Relaxed surfaces of LaTa2O6 (R32)

Miller indices refer to the conventional cell with roughly a = 5.6 Å, c = 13.8 Å. A slab's termination, or an adsorbate's site, needn't be the most stable one. Unless it was free, the lattice is the bulk crystal's, which may come from another functional.

A (01-12) slab (3 La, 18 O and 6 Ta atoms), relaxed in r2SCAN with the first 9 atoms held:
27
Lattice="5.5844 0 0 0 5.5954 0 0 0 25.7084" pbc="T T F"
La 2.781 2.798 11.773
O 5.574 2.998 11.773
O 2.781 5.331 11.773
O 4.272 1.299 13.607
O 1.512 1.531 13.562
Ta 5.564 2.798 13.746
Ta 2.78 0 13.752
O 4.071 4.096 13.891
O 1.247 4.329 13.936
O 2.554 0.145 7.887
La 0.283 0.202 7.945
O 0.024 2.419 7.893
O 4.45 4.442 9.553
Ta 2.871 0.029 9.769
Ta 0.05 2.851 9.767
O 1.612 4.024 9.751
O 1.27 1.257 9.994
O 4.027 1.604 10.006
O 2.787 0.159 15.766
O 5.584 2.613 15.765
La 5.488 5.512 15.787
Ta 2.761 0.026 17.641
Ta 5.569 2.764 17.639
O 4.185 4.204 17.696
O 1.298 4.282 17.684
O 4.251 1.323 17.856
O 1.403 1.421 17.916

A (01-12) slab (6 La, 36 O and 12 Ta atoms), relaxed in r2SCAN with the first 24 atoms held:
54
Lattice="5.5844 0 0 0 11.1907 0 0 0 27.4979" pbc="T T F"
La 2.781 2.798 11.773
O 5.574 2.998 11.773
O 2.781 5.331 11.773
La 2.781 8.393 11.773
O 5.574 8.594 11.773
O 2.781 10.926 11.773
O 4.272 1.299 13.607
O 1.512 1.531 13.562
O 4.272 6.894 13.607
O 1.512 7.126 13.562
Ta 5.564 2.798 13.746
Ta 5.564 8.393 13.746
Ta 2.78 0 13.752
Ta 2.78 5.595 13.752
O 4.071 4.096 13.891
O 1.247 4.329 13.936
O 4.071 9.692 13.891
O 1.247 9.924 13.936
La 5.563 0 15.725
O 2.77 0.201 15.725
O 5.563 2.533 15.725
La 5.563 5.595 15.725
O 2.77 5.796 15.725
O 5.563 8.129 15.725
O 2.564 0.176 7.867
O 5.568 2.416 7.901
La 0.24 0.276 8.023
O 4.378 9.896 9.447
O 4.228 4.325 9.642
Ta 2.852 0.04 9.734
Ta 0.006 2.958 9.715
O 1.529 4.138 9.696
O 1.494 9.694 9.664
O 1.371 6.982 9.829
Ta 2.802 5.611 9.921
O 4.066 7.15 9.88
Ta 0.018 8.395 9.928
O 1.351 1.358 9.992
O 4.113 1.508 10.004
O 1.399 4.162 17.51
O 4.225 4.302 17.499
Ta 2.746 0.019 17.577
Ta 5.547 8.418 17.572
O 4.284 9.97 17.618
O 1.396 9.801 17.669
O 1.266 1.312 17.839
Ta 5.496 2.851 17.779
Ta 2.755 5.77 17.767
O 1.239 6.953 17.802
O 4.12 7.129 17.84
O 3.957 1.514 18.088
La 2.529 3.1 19.49
O 0.191 2.984 19.64
O 2.777 5.227 19.593

A (02-21) slab (10 La, 60 O and 20 Ta atoms), relaxed in r2SCAN with the first 32 atoms held:
90
Lattice="5.5954 0 0 0 18.505 0 0 0 27.5683" pbc="T T F"
O 1.267 3.74 11.624
O 4.064 12.993 11.624
Ta 2.798 2.513 11.994
Ta 0 11.766 11.994
O 4.297 1.286 12.42
O 1.499 10.539 12.42
O 5.395 5.882 12.591
O 2.597 15.134 12.591
O 1.499 1.225 12.762
O 4.297 10.478 12.762
Ta 2.798 9.251 13.189
Ta 0 18.503 13.189
O 1.267 8.024 13.559
O 4.064 17.276 13.559
La 0 3.357 13.784
O 3.062 3.357 13.784
O 0.264 12.61 13.784
La 2.798 12.61 13.784
O 4.064 7.944 14.01
O 1.267 17.196 14.01
Ta 0 6.717 14.38
Ta 2.798 15.969 14.38
O 1.499 5.489 14.806
O 4.297 14.742 14.806
O 5.395 0.833 14.977
O 2.597 10.085 14.977
O 4.297 5.429 15.148
O 1.499 14.681 15.148
Ta 2.798 4.201 15.574
Ta 0 13.454 15.574
O 1.267 2.974 15.944
O 4.064 12.227 15.944
O 2.339 1.959 7.605
O 0.083 11.451 7.609
O 1.105 17.655 7.927
O 2.682 6.169 8.136
O 3.915 8.864 8.546
Ta 2.406 0.408 8.626
Ta 5.442 9.922 8.603
La 2.589 3.902 8.79
O 3.299 13.447 9.045
La 5.52 13.416 9.007
O 0.347 4.247 9.053
O 1.22 8.728 9.069
O 4.021 17.997 9.056
Ta 2.775 7.409 9.474
Ta 0.18 17.051 9.499
O 1.457 15.59 9.925
O 4.399 6.511 10.143
O 2.566 1.546 10.234
O 5.293 10.783 10.232
O 4.251 15.625 10.342
O 1.442 6.416 10.508
Ta 5.571 5.007 10.72
Ta 2.844 14.335 10.684
O 4.028 3.825 11.097
O 1.242 13.039 11.063
O 3.088 8.452 11.362
O 0.178 17.64 11.412
La 5.554 8.244 11.508
La 2.803 17.547 11.512
La 2.803 7.673 16.057
La 5.554 16.976 16.061
O 0.178 7.58 16.156
O 3.088 16.768 16.206
O 4.028 2.89 16.471
O 1.242 12.18 16.505
Ta 5.571 1.708 16.848
Ta 2.844 10.884 16.884
O 1.442 0.299 17.06
O 4.251 9.595 17.226
O 2.566 5.169 17.334
O 5.293 14.437 17.336
O 4.399 0.204 17.425
O 1.457 9.63 17.643
Ta 0.18 8.169 18.07
Ta 2.775 17.811 18.094
O 0.347 2.468 18.515
O 4.021 7.222 18.513
O 3.299 11.772 18.523
O 1.22 16.491 18.5
La 5.52 11.804 18.561
La 2.589 2.813 18.778
Ta 2.406 6.307 18.942
Ta 5.442 15.297 18.965
O 3.915 16.355 19.022
O 2.682 0.546 19.432
O 1.105 7.565 19.642
O 2.339 4.755 19.963
O 0.083 13.769 19.959

A (11-23) slab (5 La, 30 O and 10 Ta atoms), relaxed in r2SCAN with the first 18 atoms held:
45
Lattice="5.5844 0 0 -2.7813 9.2772 0 0 0 27.5598" pbc="T T F"
La 2.803 4.215 11.509
O 0.011 4.034 11.594
O 1.513 9.005 11.594
O -1.247 8.814 11.734
Ta 2.805 7.589 12.107
O 1.312 6.353 12.53
O 2.803 1.923 12.588
O -1.512 6.123 12.588
Ta 0.02 5.056 13.294
La 0.022 8.43 13.893
O 1.513 3.943 13.978
O 2.814 8.249 13.978
O 4.337 3.752 14.118
Ta 2.805 2.527 14.491
O 1.312 1.291 14.914
O 4.072 1.061 14.972
O 0.022 6.138 14.972
Ta -2.761 9.271 15.678
O 3.234 7.113 7.761
O -1.009 4.257 8.108
Ta 3.225 5.497 8.705
La 2.611 8.87 9.106
O 1.663 4.456 9.227
O 0.323 9.164 9.216
Ta -0.13 3.547 9.686
O 1.108 1.796 10.03
O 3.964 2.324 10.128
O 2.831 6.754 10.27
Ta 2.718 0.884 10.776
La 0.022 3.522 16.128
O 2.82 3.181 16.388
O -1.275 8.165 16.402
O 1.558 7.983 16.519
Ta -0.006 6.796 16.964
O -1.401 5.406 17.228
O 1.277 5.203 17.304
O 0.069 1.144 17.391
Ta 2.827 4.318 18.159
O 0.196 7.381 18.733
O 4.376 3.169 18.819
La 2.511 7.681 18.897
Ta 0.126 1.911 19.084
O 1.697 2.888 19.053
O 2.787 5.561 19.537
O -0.076 0.414 20.129
